Relaxed point defects in Mg2OSe (I-42d)

Each is one defect in a periodic cell, named by the atoms that it adds and removes. Nearby atoms may have rearranged, and its site needn't be the most stable one. Unless it was free, the lattice is the bulk crystal's, which may come from another functional.

Li in place of one Mg atom (LiMg23O12Se12, charge +1), loosely relaxed in r2SCAN:
48
Lattice="-8.0647 2.6882 -4.87 -2.6882 8.0647 4.87 2.6882 8.0647 -4.87" pbc="T T T"
O -5.416 8.042 -7.328
O -5.451 13.583 -7.226
Mg -3.996 8.966 -6.299
Mg -6.752 7.247 -6.115
Mg -6.721 12.594 -6.115
O -2.703 8.111 -5.033
Se -5.263 10.76 -4.991
O 2.636 8.015 -4.843
O -2.731 13.57 -4.715
Se -5.345 4.707 -4.566
Se -5.343 16.287 -4.614
Mg -3.463 6.657 -3.823
Mg -1.879 9.461 -3.756
Mg 1.762 6.689 -3.72
Mg -7.116 9.367 -3.713
Mg -7.252 14.78 -3.723
Mg -3.584 12.146 -3.581
Li -7.62 4.025 -3.542
Se -5.155 3.305 -2.624
Se -5.32 7.92 -2.558
Se -0.002 8.156 -2.554
O -2.577 5.464 -2.491
O -7.986 10.654 -2.479
O -2.712 10.727 -2.447
Se -5.548 13.407 -2.363
Se 0.068 13.417 -2.312
O -2.653 16.155 -2.32
Mg -1.246 6.345 -1.303
Mg -6.585 11.361 -1.252
Mg -4.028 15.208 -1.253
Mg -3.954 9.745 -1.224
Mg -1.341 11.563 -1.244
Mg -1.347 0.901 -1.075
Mg -3.937 4.961 -1.09
Mg -6.794 6.31 -1.127
Mg -9.388 9.978 -1.145
Se -2.817 2.82 -0.135
O 0.014 5.392 -0.049
Se -2.664 7.975 0.043
O -5.228 10.646 0.031
O -0.01 10.7 -0.014
Se -2.732 13.367 -0.04
Mg -0.895 4.06 1.208
Mg -0.795 9.337 1.215
Mg -6.111 9.454 1.344
Mg -4.438 12.038 1.293
Mg -4.45 6.729 1.409
Se -2.523 10.692 2.558

Li in place of one Mg atom (LiMg47O24Se24, charge -1), relaxed in r2SCAN:
96
Lattice="-5.3765 5.3765 -9.7401 -8.0647 -8.0647 -4.87 -8.0647 8.0647 4.87" pbc="T T T"
Li -12.681 -1.342 -13.389
O -13.489 0.039 -12.122
Mg -14.765 -0.877 -10.961
Mg -12.103 0.841 -11.004
O -10.759 -0.011 -9.757
Se -13.427 2.694 -9.738
Se -8.055 2.687 -9.708
O -16.132 5.369 -9.736
O -10.754 5.369 -9.731
Mg -9.887 -4.027 -8.539
Mg -11.626 -1.35 -8.539
Mg -9.893 1.336 -8.543
Mg -15.258 1.35 -8.538
Mg -17.017 4.039 -8.499
Mg -11.623 4.026 -8.515
Mg -6.217 4.083 -8.509
Mg -15.27 6.714 -8.518
Mg -9.883 6.713 -8.521
Se -18.846 5.372 -7.356
O -10.758 -2.69 -7.313
Se -13.446 -0.005 -7.307
Se -8.081 0.002 -7.292
O -16.122 2.682 -7.302
O -10.758 2.674 -7.302
O -5.371 2.695 -7.303
Se -13.439 5.378 -7.291
Se -8.085 5.372 -7.283
O -16.13 8.062 -7.304
O -10.755 8.053 -7.307
Mg -12.107 -3.556 -6.095
Mg -9.405 -1.844 -6.084
Mg -17.477 1.822 -6.092
Mg -12.102 1.808 -6.083
Mg -6.717 1.831 -6.094
Mg -9.417 3.547 -6.086
Mg -14.788 3.553 -6.078
Mg -4.011 3.579 -6.107
Mg -17.51 7.164 -6.136
Mg -12.099 7.204 -6.076
Mg -14.8 8.933 -6.078
Mg -9.389 8.917 -6.105
O -8.061 -2.707 -4.869
Se -16.128 0 -4.866
Se -10.762 -0.016 -4.875
Se -5.388 -0.002 -4.868
O -13.443 2.68 -4.861
O -8.072 2.679 -4.869
O -2.692 2.681 -4.869
Se -16.125 5.389 -4.875
Se -10.764 5.369 -4.859
O -13.448 8.065 -4.859
O -8.063 8.055 -4.867
Se -10.73 10.722 -4.886
Se -5.387 5.351 -4.847
Mg -8.907 -4.094 -3.663
Mg -8.935 1.324 -3.659
Mg -8.933 6.717 -3.653
Mg -12.573 9.424 -3.659
Mg -7.199 -1.373 -3.642
Mg -12.584 -1.349 -3.626
Mg -14.314 1.344 -3.626
Mg -3.558 1.339 -3.649
Mg -12.578 4.022 -3.634
Mg -7.206 4.019 -3.645
Mg -14.316 6.723 -3.636
Se -10.747 -2.702 -2.461
Se -5.357 -2.668 -2.41
O -13.445 0 -2.413
O -8.072 -0.017 -2.437
O -2.686 -0.003 -2.436
Se -16.14 2.704 -2.448
Se -10.747 2.67 -2.438
Se -5.391 2.672 -2.428
O -13.442 5.376 -2.427
O -8.07 5.371 -2.428
Se -10.759 8.059 -2.431
Mg -14.79 -0.851 -1.165
Mg -9.427 -0.883 -1.22
Mg -4.012 -0.866 -1.196
Mg -6.724 0.841 -1.217
Mg -12.13 0.892 -1.167
Mg -1.327 0.867 -1.21
Mg -14.762 4.476 -1.192
Mg -9.415 4.498 -1.213
Mg -12.101 6.236 -1.201
Mg -6.725 6.245 -1.214
Se -8.066 2.673 -0.007
Se -2.712 2.685 -0.02
O -10.745 5.375 0.006
O -5.382 5.377 0.001
Se -13.455 2.687 0.054
Mg -11.638 4.02 1.206
Mg -6.245 4.021 1.214
Mg -9.875 6.708 1.237
Se -8.049 5.359 2.438
O -8.116 8.014 4.817

One Se vacancy (Mg24O12Se11, charge +2), loosely relaxed in r2SCAN:
47
Lattice="-8.0647 2.6882 -4.87 -2.6882 8.0647 4.87 2.6882 8.0647 -4.87" pbc="T T T"
O -5.387 10.733 -9.627
Mg -6.012 9.402 -8.264
O -5.325 7.9 -7.086
Se -3.123 10.72 -6.71
Mg -6.758 6.901 -6.066
Mg -6.583 13.068 -5.894
Mg -4.171 8.651 -5.636
Se -5.335 5.164 -4.771
O -2.581 7.872 -4.698
Se -0.076 10.545 -4.689
Mg -7.544 9.475 -4.019
Mg -3.204 12.136 -3.919
Mg -7.294 4.038 -3.511
Mg -3.556 6.589 -3.54
Mg -7.149 14.81 -3.547
Mg -1.82 9.249 -3.328
Se -5.386 8.52 -3.083
Se -5.313 13.113 -2.822
O -8.178 10.777 -2.649
O -2.679 5.189 -2.463
O -2.77 16.124 -2.472
O -8.021 5.58 -2.427
O -2.649 10.895 -2.449
Se 0.791 8.02 -1.55
Mg -1.183 6.096 -1.534
Mg -6.573 6.546 -1.455
Mg -4.122 10.059 -1.368
Mg -6.792 11.503 -1.376
Mg -9.48 10.013 -1.279
Mg -4.058 15.155 -1.255
Mg -3.949 4.423 -1.191
Mg -1.399 11.887 -1.183
Se -2.674 8.08 -0.607
O -0.106 5.181 -0.158
O -5.277 5.588 -0.237
Se -8.085 8.183 -0.038
O -5.476 10.712 -0.027
O -0.069 10.985 0.014
Se -2.704 13.635 0.297
Mg -4.485 6.942 1.012
Mg -0.944 9.427 0.956
Mg -1.003 4.034 1.166
Mg -4.499 11.983 1.158
Mg -6.403 9.489 1.344
Se -2.777 5.556 2.302
Se -2.762 10.508 2.359
Mg -4.114 8.788 3.745

One Se vacancy (Mg24O12Se11, charge -2), relaxed in r2SCAN:
47
Lattice="-8.0647 2.6882 -4.87 -2.6882 8.0647 4.87 2.6882 8.0647 -4.87" pbc="T T T"
O -5.362 8.043 -7.413
Se -2.824 10.712 -7.13
Mg -6.656 7.306 -6.044
Mg -6.456 12.501 -5.862
Mg -4.335 8.975 -5.823
Se -5.391 5.294 -4.865
O -2.703 8.092 -4.777
Mg -6.917 9.425 -3.949
Mg -3.806 12.029 -3.915
Mg -7.222 4.006 -3.664
Mg 1.869 6.688 -3.723
Mg -7.162 14.785 -3.696
Mg -3.637 6.737 -3.644
Mg -1.792 9.415 -3.615
O -7.95 10.734 -2.573
O -8.079 5.371 -2.515
O -2.762 10.771 -2.501
O -2.705 5.39 -2.437
Se 0.128 8.08 -2.35
Se -5.383 13.442 -2.374
Se -5.417 8.033 -2.306
Mg -9.343 9.901 -1.323
Mg -1.346 11.619 -1.275
Mg -4.039 4.503 -1.21
Mg -1.35 6.266 -1.22
Mg -4.048 9.896 -1.216
Mg -6.711 11.592 -1.24
Mg -4.104 15.334 -1.198
Mg -6.8 6.125 -1.144
Se -2.684 2.664 -0.023
O -5.324 5.371 0.014
O -0.08 5.364 -0.013
Se -8.056 8.119 -0.01
Se -2.694 8.095 0.01
O -5.385 10.762 0.036
O 0.006 10.752 -0.033
Se -2.705 13.486 -0.037
Mg -0.877 4.045 1.217
Mg -4.548 6.722 1.218
Mg -0.826 9.408 1.166
Mg -4.494 12.142 1.197
Mg -6.308 9.453 1.259
Se -2.697 5.396 2.42
O -5.402 8.092 2.434
Se -2.642 10.786 2.403
Mg -4.002 8.954 3.599
O -2.662 8.06 4.791

One Se vacancy (Mg24O12Se11, charge -1, atomic moments summing to 0.3 μB), loosely relaxed in r2SCAN:
47
Lattice="-8.0647 2.6882 -4.87 -2.6882 8.0647 4.87 2.6882 8.0647 -4.87" pbc="T T T"
O -5.365 8.062 -7.329
Se -2.809 10.72 -7.139
Mg -6.684 7.234 -6.054
Mg -6.497 12.532 -5.87
Mg -4.278 8.991 -5.819
Se 0.024 10.728 -4.864
Se -5.38 5.314 -4.848
O -2.704 8.074 -4.792
Mg -6.99 9.497 -3.929
Mg -3.74 11.973 -3.91
Mg -7.22 4.012 -3.651
Mg 1.863 6.708 -3.678
Mg -7.182 14.802 -3.66
Mg -3.602 6.719 -3.625
Mg -1.772 9.387 -3.604
O -7.986 10.748 -2.574
O -8.057 5.375 -2.456
O -2.737 10.764 -2.507
Se -5.364 13.413 -2.479
O -2.696 5.371 -2.428
Se -5.421 8.081 -2.432
O -2.73 16.146 -2.439
Se 0.13 8.074 -2.294
Mg -9.362 9.907 -1.317
Mg -6.713 11.604 -1.268
Mg -1.339 11.631 -1.285
Mg -4.025 4.486 -1.199
Mg -6.746 6.213 -1.189
Mg -1.353 6.248 -1.206
Mg -4.055 9.907 -1.241
Mg -4.113 15.3 -1.227
O -5.359 5.364 -0.014
O -0.033 5.369 -0.012
Se -8.071 8.108 -0.005
Se -2.724 8.082 -0.013
O -5.397 10.766 0.013
O 0.011 10.772 -0.025
Se -2.694 13.492 -0.02
Mg -0.859 9.413 1.148
Mg -0.855 4.056 1.244
Mg -4.569 6.709 1.219
Mg -4.495 12.124 1.196
Mg -6.3 9.452 1.25
Se -2.698 5.408 2.398
Se -2.665 10.754 2.405
Mg -4.027 8.926 3.619
O -2.666 8.057 4.816

One Mg vacancy (Mg23O12Se12, charge -2), loosely relaxed in r2SCAN:
47
Lattice="-8.0647 2.6882 -4.87 -2.6882 8.0647 4.87 2.6882 8.0647 -4.87" pbc="T T T"
O -5.348 8.101 -7.329
O -5.537 13.633 -7.067
Mg -6.646 7.241 -6.062
Mg -3.968 8.978 -6.141
Mg -6.704 12.547 -6.052
O -2.658 8.07 -4.886
O -2.693 13.425 -4.88
Se -5.386 5.457 -4.817
O -8.037 8.044 -4.843
Se -5.389 10.691 -4.822
O -8.07 13.447 -4.842
Mg -3.56 6.73 -3.676
Mg 1.894 6.827 -3.656
Mg -1.8 9.402 -3.654
Mg -3.558 12.083 -3.673
Mg -7.175 14.82 -3.676
Mg -7.193 9.356 -3.568
Se -5.438 2.724 -2.515
O -2.686 5.394 -2.41
Se -0.026 8.032 -2.4
O -8.061 10.75 -2.403
O -2.671 10.759 -2.439
Se -5.386 13.41 -2.437
Se -5.309 8.089 -2.348
Mg -4.099 4.464 -1.291
Mg -9.449 9.811 -1.259
Mg -6.736 6.229 -1.233
Mg -4.025 9.951 -1.178
Mg -1.295 11.647 -1.245
Mg -4.01 15.259 -1.241
Mg -1.365 6.22 -1.134
Mg -6.811 11.666 -1.094
O -0.174 15.858 -0.295
Se -2.728 2.633 -0.096
Se -8.044 8.089 0.006
Se -2.67 8.122 0.044
O -5.38 10.791 0.04
Se -2.683 13.439 -0.018
Mg -0.767 3.834 1.145
Mg -4.498 6.712 1.191
Mg -4.488 12.13 1.238
Mg -0.847 9.436 1.275
Mg -6.292 9.46 1.276
Se -2.655 5.284 2.272
O -5.391 8.053 2.379
Se -2.656 10.82 2.449
Mg -4.004 8.914 3.576

One Mg vacancy (Mg23O12Se12, charge -1, atomic moments summing to 0.6 μB), loosely relaxed in r2SCAN:
47
Lattice="-8.0647 2.6882 -4.87 -2.6882 8.0647 4.87 2.6882 8.0647 -4.87" pbc="T T T"
O -5.377 8.07 -7.3
O -5.527 13.695 -7.075
Mg -3.989 9.039 -6.229
Mg -6.698 12.576 -6.088
Mg -6.654 7.175 -6.034
O -2.7 8.104 -4.97
O -8.025 8.029 -4.87
Se -5.348 10.73 -4.87
O -8.069 13.428 -4.853
O -2.725 13.484 -4.807
Se -5.366 5.207 -4.73
Se -5.355 16.227 -4.734
Mg -3.524 6.717 -3.723
Mg 1.828 6.771 -3.68
Mg -1.847 9.423 -3.691
Mg -7.208 14.808 -3.687
Mg -7.157 9.343 -3.626
Mg -3.578 12.12 -3.612
Se -5.42 3.018 -2.603
Se -0.027 8.088 -2.456
O -2.647 5.428 -2.43
Se -5.312 8.033 -2.409
O -8.042 10.687 -2.437
O -2.693 10.746 -2.434
Se -5.475 13.401 -2.385
O -2.707 16.134 -2.442
Mg -9.456 9.784 -1.284
Mg -4.055 4.648 -1.211
Mg -6.777 6.292 -1.155
Mg -1.309 6.258 -1.186
Mg -4.003 9.88 -1.176
Mg -1.31 11.607 -1.241
Mg -4.023 15.235 -1.244
Mg -6.748 11.521 -1.143
O -0.156 15.832 -0.267
Se -2.793 2.655 -0.175
Se -2.707 13.409 -0.03
Se -2.664 8.08 0.052
O -5.332 10.741 0.052
Mg -0.818 3.867 1.139
Mg -4.491 6.732 1.26
Mg -0.82 9.394 1.254
Mg -6.246 9.503 1.339
Mg -4.471 12.105 1.262
Se -2.667 5.256 2.295
Se -2.614 10.773 2.476
Mg -3.996 8.906 3.631

One interstitial O atom (Mg24O13Se12, charge -2), relaxed in r2SCAN:
49
Lattice="-8.0647 2.6882 -4.87 -2.6882 8.0647 4.87 2.6882 8.0647 -4.87" pbc="T T T"
O -5.447 13.302 -7.395
Se -2.74 10.692 -7.293
O -5.375 8.076 -7.174
Mg -6.77 12.439 -6.105
Mg -4.081 8.941 -5.982
Mg -6.652 7.279 -5.943
Se -0.011 10.466 -4.962
O -2.805 13.379 -4.974
O -2.687 8.104 -4.816
O -7.99 8.041 -4.683
Se -5.422 10.73 -4.737
Se -5.365 5.449 -4.584
Mg 1.778 6.478 -3.834
Mg -7.263 14.941 -3.847
Mg -7.259 3.892 -3.741
Mg -3.632 12.192 -3.588
Mg -3.348 6.711 -3.528
Mg -1.838 9.419 -3.507
Mg -1.864 4.004 -3.409
Mg -7.162 9.326 -3.368
Se -5.596 13.48 -2.458
Se -0.042 7.868 -2.395
O -2.611 10.926 -2.414
Se -5.109 8.139 -2.315
O -8.121 10.697 -2.282
O -2.684 5.35 -2.181
Mg -6.636 6.108 -1.521
Mg -4.126 15.315 -1.267
Mg -9.693 9.4 -1.135
Mg -3.934 10.205 -1.096
Mg -6.847 11.652 -1.054
Mg -1.132 11.987 -1.145
Mg -3.983 4.407 -1.001
Mg -1.426 6.264 -0.854
Se -7.785 7.929 -0.179
O -0.06 13.393 -0.247
O 0.016 10.651 -0.053
Se -3.079 13.405 -0.031
Se -2.692 8.34 0.109
O -5.424 10.826 0.13
Mg -4.717 6.891 0.86
Mg -0.891 3.843 1.08
Mg -6.311 9.42 1.203
Mg -0.749 9.434 1.32
Se -2.79 5.38 1.7
O -5.432 8.034 2.342
Se -2.586 10.841 2.583
Mg -3.966 8.829 3.462
O -2.752 8.04 4.778

One interstitial O atom (Mg24O13Se12, charge -1, atomic moments summing to 0.7 μB), loosely relaxed in r2SCAN:
49
Lattice="-8.0647 2.6882 -4.87 -2.6882 8.0647 4.87 2.6882 8.0647 -4.87" pbc="T T T"
O -5.418 13.248 -7.382
Se -2.731 10.639 -7.311
O -5.359 8.129 -7.123
Mg -6.733 12.414 -6.077
Mg -6.654 7.285 -5.937
Mg -4.109 9.004 -5.892
Se 0.018 10.423 -4.971
O -2.77 13.346 -4.954
O -8.001 13.333 -4.881
Se -5.351 5.439 -4.67
O -8.003 7.998 -4.673
O -2.705 8.176 -4.732
Se -5.431 10.777 -4.616
Mg -7.199 3.9 -3.768
Mg 1.83 6.605 -3.755
Mg -7.344 14.97 -3.782
Mg -1.918 4.016 -3.498
Mg -3.389 6.729 -3.515
Mg -3.541 12.185 -3.531
Mg -1.785 9.42 -3.442
Mg -7.204 9.284 -3.349
Se -0.011 7.805 -2.376
Se -5.191 8.069 -2.267
O -8.146 10.683 -2.292
O -2.578 10.887 -2.345
Se -5.404 13.562 -2.345
O -2.692 5.33 -2.217
Mg -6.661 6.057 -1.451
Mg -4.054 15.681 -1.231
Mg -9.764 9.363 -1.136
Mg -3.961 10.101 -1.135
Mg -6.842 11.653 -1.128
Mg -1.152 11.923 -1.118
Mg -3.99 4.358 -1.046
Mg -1.43 6.188 -0.864
Se -3.242 13.478 -0.263
Se -7.922 7.859 -0.166
O -0.257 13.394 -0.164
O -5.432 10.814 0.043
Se -2.656 8.286 0.072
Mg -4.667 6.858 0.869
Mg -0.878 3.802 1.119
Mg -6.333 9.397 1.074
Mg -0.763 9.39 1.291
Se -2.785 5.305 1.752
O -5.375 8.115 2.257
Se -2.562 10.948 2.423
Mg -3.879 8.906 3.359
O -2.733 8.077 4.74

One interstitial Mg atom (Mg25O12Se12, charge +2), relaxed in r2SCAN:
49
Lattice="-8.0647 2.6882 -4.87 -2.6882 8.0647 4.87 2.6882 8.0647 -4.87" pbc="T T T"
O -5.385 10.795 -9.687
O -5.454 7.911 -7.438
Se -2.685 10.707 -7.3
Mg -4.046 8.905 -6.135
Mg -6.738 12.6 -6.116
Mg -6.635 7.243 -5.733
O -2.702 8.024 -4.972
Se -5.5 10.682 -5.005
Se -5.29 5.353 -4.784
O -8.091 8.103 -4.763
Mg -3.586 12.033 -3.88
Mg -1.875 9.401 -3.79
Mg -6.774 14.816 -3.724
Mg -7.177 4.062 -3.613
Mg -3.459 6.734 -3.636
Mg 1.785 6.883 -3.564
Mg -7.211 9.405 -3.534
O -2.735 10.756 -2.602
Se -5.288 8.1 -2.516
Se -5.286 13.315 -2.479
O -8.071 5.405 -2.424
O -2.635 5.398 -2.399
Se -0.116 8.121 -2.432
O -8.053 10.77 -2.367
Mg -1.312 11.617 -1.581
Mg -4.092 15.285 -1.35
Mg -4.016 4.514 -1.261
Mg -6.642 6.284 -1.319
Mg -4.022 9.954 -1.28
Mg -6.702 11.612 -1.162
Mg -1.367 6.283 -1.113
Mg -9.407 9.94 -1.142
O -5.364 5.385 -0.078
Se -7.904 8.153 -0.1
Se -2.729 13.479 -0.108
Se -2.696 2.718 0.01
Se -2.728 8.166 0.033
O -5.315 10.79 0.023
O -0.095 10.939 0.092
Mg -4.529 6.728 1.17
Mg -0.849 9.312 1.246
Mg -6.153 9.446 1.23
Mg -1.282 12.107 1.212
Mg -0.91 4.054 1.263
Mg -4.512 12.115 1.266
Se -2.661 5.474 2.435
O -5.365 8.062 2.434
Se -2.669 10.772 2.639
Mg -4.095 8.88 3.726

One interstitial Mg atom (Mg25O12Se12, charge +1, atomic moments summing to 0.4 μB), loosely relaxed in r2SCAN:
49
Lattice="-8.0647 2.6882 -4.87 -2.6882 8.0647 4.87 2.6882 8.0647 -4.87" pbc="T T T"
O -5.438 7.913 -7.397
Se -2.736 10.703 -7.319
Mg -6.844 12.641 -6.244
Mg -4.074 8.936 -6.063
Mg -6.67 7.246 -5.72
Se -5.543 10.763 -4.987
O -2.698 8.059 -4.924
O -8.054 2.735 -4.847
Se -5.27 5.371 -4.816
O -8.122 8.077 -4.727
O -8.125 13.616 -4.61
Mg -3.583 12.039 -3.871
Mg -7.17 4.084 -3.664
Mg -1.807 9.393 -3.709
Mg -3.47 6.756 -3.613
Mg 1.854 6.839 -3.608
Mg -7.223 9.413 -3.556
Mg -6.748 14.751 -3.634
O -2.736 10.766 -2.615
O -8.042 5.401 -2.483
Se -0.089 7.951 -2.479
Se -5.308 8.123 -2.506
O -2.666 5.383 -2.406
O -8.043 10.771 -2.362
Se -5.197 13.327 -2.386
Mg -1.198 11.557 -1.629
Mg -4.048 4.487 -1.283
Mg -6.671 6.269 -1.339
Mg -4.004 9.986 -1.283
Mg -4.058 15.317 -1.272
Mg -9.39 9.929 -1.158
Mg -6.683 11.62 -1.183
Mg -1.383 6.237 -1.11
Se -2.67 13.43 -0.157
Se -2.702 2.692 -0.051
O -5.376 5.387 -0.102
Se -7.934 8.122 -0.09
Se -2.704 8.185 -0.014
O -5.325 10.788 0.025
Mg -4.563 6.767 1.125
Mg -6.194 9.463 1.238
Mg -4.507 12.129 1.245
Mg -1.262 12.107 1.245
Mg -0.994 4.048 1.312
Mg -0.836 9.329 1.261
Se -2.706 5.583 2.4
O -5.387 8.076 2.421
Se -2.704 10.781 2.65
Mg -4.074 8.864 3.685

O in place of one Mg atom (Mg23O13Se12, charge -2), loosely relaxed in r2SCAN:
48
Lattice="-8.0647 2.6882 -4.87 -2.6882 8.0647 4.87 2.6882 8.0647 -4.87" pbc="T T T"
Mg -5.756 9.772 -8.39
O -4.105 10.389 -7.525
O -5.428 7.993 -7.261
O -5.532 13.729 -7.005
Se -2.438 10.749 -6.892
Mg -6.667 7.055 -6.069
Mg -4.128 8.969 -6.108
Mg -6.69 12.575 -6.046
O -8.013 8.017 -4.92
O -2.727 8.069 -4.905
Se -5.462 5.236 -4.723
Se -5.43 10.744 -4.705
Mg -3.607 6.704 -3.764
Mg -1.819 9.465 -3.766
Mg -3.562 12.152 -3.652
Mg -7.26 14.845 -3.692
Mg -7.218 9.332 -3.624
O -2.627 5.472 -2.505
Se 0.068 8.143 -2.525
O -8.087 10.744 -2.495
O -2.675 10.772 -2.485
Se -5.437 13.493 -2.452
Se -5.36 8.036 -2.401
Mg -1.202 6.269 -1.328
Mg -9.476 9.871 -1.342
Mg -4.033 9.919 -1.269
Mg -1.322 11.662 -1.264
Mg -4.021 4.869 -1.209
Mg -6.8 11.652 -1.222
Mg -4.038 15.299 -1.248
Mg -6.822 6.383 -1.077
Se -2.708 2.777 -0.158
Se -2.671 8.034 -0.08
Se -2.673 13.481 -0.078
O -5.382 10.791 -0.049
O -0.03 10.77 -0.006
O -5.412 5.505 0.077
Se -8.118 8.273 0.112
Mg -4.481 12.177 1.12
Mg -0.746 3.882 1.161
Mg -0.876 9.397 1.163
Mg -6.212 9.492 1.236
Mg -4.454 6.757 1.307
Se -2.622 5.285 2.276
Se -2.691 10.767 2.327
O -5.395 8.106 2.389
Mg -4.047 8.98 3.596
O -2.876 7.843 4.484

O in place of one Mg atom (Mg23O13Se12, charge -1, atomic moments summing to 0.7 μB), loosely relaxed in r2SCAN:
48
Lattice="-8.0647 2.6882 -4.87 -2.6882 8.0647 4.87 2.6882 8.0647 -4.87" pbc="T T T"
Mg -5.726 9.753 -8.322
O -4.019 10.325 -7.335
O -5.384 8.022 -7.158
O -5.594 13.698 -7.085
Mg -6.786 7.118 -6.151
Mg -6.69 12.622 -5.954
Mg -4.123 8.993 -5.942
Se -5.238 5.312 -5.066
O -2.656 8.169 -4.842
O -2.745 13.503 -4.841
O -8.061 13.469 -4.733
Se -5.392 16.259 -4.73
Se -5.377 10.817 -4.569
Mg -3.533 6.742 -3.758
Mg -7.252 9.278 -3.699
Mg -1.744 9.447 -3.563
Mg -3.446 12.159 -3.538
Mg -7.179 14.818 -3.53
Se -5.488 3.42 -3.093
Se -0.066 13.328 -2.557
O -2.675 5.417 -2.546
Se -5.394 7.939 -2.479
O -8.099 10.654 -2.525
Se 0.12 8.143 -2.37
O -2.631 10.765 -2.338
Se -5.26 13.536 -2.333
Mg -6.651 11.498 -1.43
Mg -4.088 4.764 -1.269
Mg -1.28 6.228 -1.349
Mg -9.469 9.784 -1.328
Mg -4.02 9.806 -1.271
Mg -6.844 6.294 -1.149
Mg -1.335 11.688 -1.069
Mg -3.946 15.362 -1.145
Se -2.946 2.678 -0.303
O -0.046 5.276 -0.067
Se -2.688 7.989 -0.075
O -5.341 10.742 -0.104
Se -2.582 13.589 0.124
Mg -4.476 12.173 1.042
Mg -0.951 3.862 1.135
Mg -4.538 6.767 1.237
Mg -0.901 9.359 1.203
Mg -6.235 9.547 1.242
Se -2.744 10.737 2.323
O -5.401 8.138 2.39
Mg -4.007 8.936 3.614
O -2.769 7.898 4.575

Se in place of one Mg atom (Mg23O12Se13, charge -2), relaxed in r2SCAN:
48
Lattice="-8.0647 2.6882 -4.87 -2.6882 8.0647 4.87 2.6882 8.0647 -4.87" pbc="T T T"
O -5.391 8.122 -7.361
O -5.557 13.651 -6.988
Mg -3.958 8.982 -6.216
Mg -6.655 7.235 -6.052
Mg -6.797 12.443 -6.074
Se -5.217 5.496 -4.915
O -2.661 8.108 -4.926
Se -5.389 10.652 -4.864
Se -0.197 10.861 -4.897
O -2.69 13.44 -4.87
O -8.063 8.014 -4.818
Mg -3.475 6.766 -3.681
Mg -1.84 9.419 -3.672
Mg -3.537 12.047 -3.713
Mg -7.22 14.821 -3.698
Se -7.999 4.029 -3.621
Mg 1.768 6.874 -3.573
Mg -7.199 9.34 -3.581
Se -5.278 2.639 -2.623
Se -5.336 13.427 -2.565
O -2.714 5.381 -2.419
Se -5.327 8.033 -2.379
O -2.695 10.749 -2.428
O -8.044 10.755 -2.421
Se -0.246 7.954 -2.338
Mg -4.179 4.505 -1.37
Mg -4.045 15.281 -1.279
Mg -1.404 0.981 -1.176
Mg -9.391 9.855 -1.226
Mg -4.009 9.883 -1.208
Mg -1.339 11.639 -1.228
Mg -6.714 11.67 -1.189
Mg -1.461 6.148 -1.063
Mg -6.748 6.283 -1.119
O -0.167 15.901 -0.263
Se -8.041 8.107 0.027
O -0.045 10.728 0.021
O -5.33 10.774 -0.034
Se -2.711 13.468 -0.026
Se -2.736 8.084 0.127
Mg -0.85 3.838 1.139
Mg -6.152 9.4 1.204
Mg -4.531 12.135 1.209
Mg -4.491 6.657 1.297
Mg -0.893 9.432 1.29
Se -2.624 5.312 2.398
O -5.346 8.057 2.439
Se -2.705 10.833 2.461

Se in place of one Mg atom (Mg23O12Se13, charge -1, atomic moments summing to 0.7 μB), relaxed in r2SCAN:
48
Lattice="-8.0647 2.6882 -4.87 -2.6882 8.0647 4.87 2.6882 8.0647 -4.87" pbc="T T T"
O -5.411 8.125 -7.347
O -5.503 13.566 -7.03
Mg -4.017 8.961 -6.164
Mg -6.661 7.227 -6.047
Mg -6.774 12.465 -6
Se -5.202 5.513 -4.922
O -2.666 8.12 -4.925
O -8.05 8.021 -4.82
Se -5.389 10.655 -4.824
O -2.694 13.436 -4.846
Se -5.423 16.195 -4.833
Mg -3.479 6.782 -3.662
Mg -1.833 9.432 -3.68
Mg -3.547 12.057 -3.676
Mg -7.243 14.813 -3.655
Se -7.904 3.939 -3.623
Mg 1.739 6.814 -3.61
Mg -7.185 9.337 -3.572
Se -5.341 13.441 -2.568
Se -5.36 2.744 -2.503
O -2.684 5.408 -2.404
Se -0.191 8.023 -2.356
O -8.05 10.743 -2.423
O -2.692 10.742 -2.424
Se -5.338 8.024 -2.338
Mg -4.11 4.575 -1.293
Mg -9.431 9.816 -1.31
Mg -4.06 15.279 -1.277
Mg -4.018 9.888 -1.185
Mg -1.343 11.615 -1.21
Mg -6.718 11.677 -1.211
Mg -1.401 6.2 -1.088
Mg -6.76 6.285 -1.087
O -0.168 15.907 -0.276
Se -2.797 2.69 -0.115
Se -2.72 13.468 -0.05
O -0.037 10.737 0.04
O -5.363 10.784 -0.01
Se -2.718 8.08 0.134
Mg -0.815 3.853 1.14
Mg -6.25 9.436 1.185
Mg -4.527 12.148 1.214
Mg -4.51 6.673 1.271
Mg -0.876 9.426 1.289
Se -2.651 5.254 2.345
O -5.41 8.07 2.38
Se -2.678 10.841 2.443
Mg -4.062 8.988 3.535
